Relaxed structures from a DFT study of these cases:
- solid Al(C4H14BN2)2H (C4H14BN2 has SMILES CN(C)[BH2-]N(C)C); molecular crystal, 2 formula units per primitive cell, an ordered model of a disordered crystal
- gaseous Al(C4H14BN2)2H (C4H14BN2 has SMILES CN(C)[BH2-]N(C)C); 2 formula units per primitive cell, an ordered model of a disordered crystal

They can include metastable forms, forms that only their symmetry keeps from distorting, and reference structures, such as a clean host or a free molecule. Many lattices were held, and may come from another functional.

The crystal (Al(C4H14BN2)2H), relaxed in rev-vdW-DF2 with the lattice free:
{"group": "Pnn2", "cell": {"a": 10.052, "b": 11.368, "c": 6.355}, "sites": [["Al", "2a", 0, 0, 0.3636], ["B", "4c", 0.1683, 0.1622, 0.3224], ["C", "4c", 0.0048, 0.1754, 0.0104], ["C", "4c", 0.0629, 0.7475, 0.3467], ["C", "4c", 0.2162, 0.4943, 0.0152], ["C", "4c", 0.2258, 0.4848, 0.6405], ["H", "2a", 0, 0, 0.616], ["H", "4c", 0.02, 0.6594, 0.316], ["H", "4c", 0.0508, 0.2593, 0.9609], ["H", "4c", 0.0547, 0.1038, 0.925], ["H", "4c", 0.0636, 0.7623, 0.5176], ["H", "4c", 0.1004, 0.8233, 0.9624], ["H", "4c", 0.1165, 0.5357, 0.0064], ["H", "4c", 0.1278, 0.5287, 0.6275], ["H", "4c", 0.166, 0.7478, 0.2877], ["H", "4c", 0.1684, 0.2007, 0.5018], ["H", "4c", 0.2034, 0.3981, 0.0252], ["H", "4c", 0.2092, 0.3889, 0.6462], ["H", "4c", 0.2175, 0.0051, 0.9974], ["H", "4c", 0.234, 0.0249, 0.6587], ["H", "4c", 0.2407, 0.2178, 0.2043], ["N", "4c", 0.0175, 0.1608, 0.2416], ["N", "4c", 0.2033, 0.0264, 0.33]]}

A free molecule (1 Al, 2 B, 8 C, 29 H and 4 N atoms), relaxed in rev-vdW-DF2:
44
pbc="F F F"
H 2.823 1.358 0.699
H 1.831 2.953 -0.088
H -0.717 -3.126 -0.108
H -2.586 -2.319 -0.124
H -1.387 2.064 1.636
H -0.912 2.416 -0.047
H -0.191 3.353 1.282
H 1.369 2.213 2.872
H 1.729 0.483 2.615
H 0.089 0.991 3.137
H 2.529 -0.356 -2.561
H 3.237 -0.357 -0.917
H 3.478 1.054 -1.996
H 0.65 1.001 -3.077
H 1.567 2.45 -2.57
H -0.033 2.126 -1.869
H -2.4 0.365 -0.882
H -2.776 -0.861 -2.115
H -1.596 0.441 -2.474
H -1.014 -2.512 -2.772
H 0.578 -2.42 -1.967
H 0.065 -1.12 -3.094
H -0.165 -1.629 3.225
H 0.439 -2.73 1.949
H -1.199 -2.967 2.635
H -1.832 -0.008 2.745
H -2.926 -1.309 2.189
H -2.593 0.08 1.132
H 1.633 -1.371 0.458
B 1.812 1.757 0.155
B -1.386 -2.115 -0.035
C -0.546 2.35 0.986
C 0.956 1.255 2.51
C 2.764 0.269 -1.683
C 0.892 1.649 -2.218
C -1.968 -0.239 -1.692
C -0.276 -1.826 -2.319
C -0.448 -2.214 2.333
C -2.142 -0.599 1.867
N 0.561 1.373 1.09
N 1.534 0.876 -1.137
N -0.882 -1.104 -1.18
N -0.997 -1.327 1.288
Al 0.437 -0.367 0.123
